Relaxed structures from a DFT study of the etch step CHF3(g) → CHF2 (on 1 O and 2 Sr) + F (on 4 Sr and 1 Ti) (CHF3 breaking its C-F bond) on bare tetragonal SrTiO3(001), SrO-ended

They can include metastable forms and reference structures, such as a clean host or a free molecule. Learned potentials proposed many of the starting structures, and made any amorphous part.

A slab (CF3HO56Sr24Ti16), relaxed in r2SCAN+rVV10 with the first 40 atoms held:
101
Lattice="11.0046 0 0 0 11.0046 0 0 0 25" pbc="T T F"
O 5.495 0.001 6
O 10.998 0.001 6
O 2.754 2.752 6
O 8.257 2.752 6
O 5.495 5.503 6
O 10.998 5.503 6
O 2.754 8.255 6
O 8.257 8.255 6
Sr 2.751 0.003 6.193
Sr 8.253 0.003 6.193
Sr 5.499 2.754 6.193
Sr 11.001 2.754 6.193
Sr 2.751 5.505 6.193
Sr 8.253 5.505 6.193
Sr 5.499 8.256 6.193
Sr 11.001 8.256 6.193
Ti 5.501 0.002 7.918
Ti 11.003 0.002 7.918
Ti 2.749 2.753 7.918
Ti 8.252 2.753 7.918
Ti 5.501 5.505 7.918
Ti 11.003 5.505 7.918
Ti 2.749 8.256 7.918
Ti 8.252 8.256 7.918
O 4.061 1.313 7.957
O 9.564 1.313 7.957
O 1.31 1.441 7.95
O 6.812 1.441 7.95
O 4.188 4.064 7.957
O 9.69 4.064 7.957
O 1.437 4.192 7.951
O 6.939 4.192 7.951
O 4.061 6.816 7.957
O 9.564 6.816 7.957
O 1.31 6.943 7.95
O 6.812 6.943 7.95
O 4.188 9.567 7.957
O 9.69 9.567 7.957
O 1.437 9.694 7.951
O 6.939 9.694 7.951
Sr 2.827 0.004 9.924
O 5.501 0.007 9.914
O 10.931 0.007 9.939
O 2.744 2.749 9.915
O 8.295 2.713 9.926
Sr 5.492 2.756 9.921
Sr 10.996 2.827 9.938
Sr 2.751 5.508 9.922
O 5.471 5.507 9.9
Sr 8.258 5.506 9.929
O 10.997 5.503 9.917
Sr 11.003 8.179 9.924
O 2.749 8.257 9.911
Sr 5.498 8.252 9.927
O 8.298 8.29 9.928
Sr 8.189 11.001 9.931
Ti 0.014 0.007 11.756
O 6.773 4.038 11.809
O 6.96 6.783 11.82
O 1.25 9.524 11.845
Ti 5.524 0.012 11.942
O 1.47 1.255 11.851
O 6.982 1.275 11.892
O 4.221 1.462 11.889
Ti 2.735 2.761 11.927
Ti 8.251 2.765 11.947
O 1.272 4.025 11.899
O 4.026 4.212 11.882
O 9.536 4.222 11.891
Ti 5.505 5.513 11.89
O 1.47 6.773 11.878
O 4.205 6.967 11.882
O 9.729 6.983 11.916
Ti 2.737 8.264 11.926
O 6.784 9.538 11.864
O 4.035 9.721 11.888
Ti 11 5.513 11.969
Ti 8.25 8.27 11.957
O 9.754 1.448 12.059
O 9.556 9.755 12.065
Sr 5.5 2.801 13.648
Sr 2.823 0.025 13.684
Sr 2.759 5.518 13.651
Sr 8.209 5.516 13.667
Sr 5.506 8.246 13.653
Sr 8.242 0.061 13.821
O 2.736 2.733 13.832
Sr 10.992 2.759 13.799
O 8.123 2.86 13.81
O 5.517 5.498 13.812
O 8.127 8.154 13.819
O 2.725 8.262 13.826
Sr 10.983 8.303 13.754
F 0.334 10.965 13.819
O 5.517 10.998 13.847
O 0.015 5.496 13.859
O 9.854 1.19 15.709
F 9.85 9.845 15.667
F 0.664 0.067 16.427
C 10.275 0.234 16.372
H 9.902 11.003 17.373
